Relaxed point defects in BaAuSi (P213)

Each is one defect in a periodic cell, named by the atoms that it adds and removes. Nearby atoms may have rearranged, and its site needn't be the most stable one. Unless it was free, the lattice is the bulk crystal's, which may come from another functional.

One Ba vacancy (Au16Ba15Si16), relaxed in r2SCAN:
47
Lattice="6.8244 -6.8244 -6.8244 6.8244 6.8244 -6.8244 6.8244 6.8244 6.8244" pbc="T T T"
Si 11.357 1.073 -11.334
Au 12.964 0.682 -9.534
Ba 9.448 -0.808 -9.426
Si 14.805 2.259 -9.062
Ba 11.047 2.624 -7.633
Au 14.331 4.094 -7.496
Au 17.725 6.141 -6.153
Au 10.918 -0.672 -6.142
Au 10.939 6.139 -6.142
Ba 7.589 0.784 -6.036
Si 9.139 4.533 -5.752
Si 9.083 -2.237 -5.668
Si 15.901 4.548 -5.657
Si 11.372 1.167 -4.573
Si 11.411 7.98 -4.566
Si 4.556 1.178 -4.539
Ba 6.082 -2.723 -4.229
Ba 12.84 4.222 -4.2
Ba 6.088 4.295 -4.227
Au 16.363 2.737 -4.069
Au 9.561 2.756 -4.11
Au 16.404 9.538 -4.088
Au 6.164 0.702 -2.737
Au 12.965 0.671 -2.748
Ba 9.42 6.082 -2.723
Au 12.977 7.507 -2.731
Ba 9.462 -0.77 -2.64
Ba 2.597 -0.737 -2.529
Si 8.003 2.286 -2.268
Si 14.721 2.315 -2.291
Si 14.816 9.076 -2.276
Si 5.697 -1.141 -1.166
Si 5.683 5.659 -1.128
Si 12.483 5.697 -1.141
Ba 11.008 9.462 -0.77
Ba 4.102 2.596 -0.742
Ba 11.119 2.597 -0.737
Au 7.526 4.088 -0.661
Au 14.331 4.115 -0.685
Au 14.32 10.9 -0.683
Au 10.912 6.164 0.702
Ba 7.609 0.788 0.765
Ba 7.612 7.589 0.784
Si 9.11 4.556 1.178
Ba 6.054 4.184 2.637
Au 2.728 2.728 2.728
Si 5.738 5.738 5.738
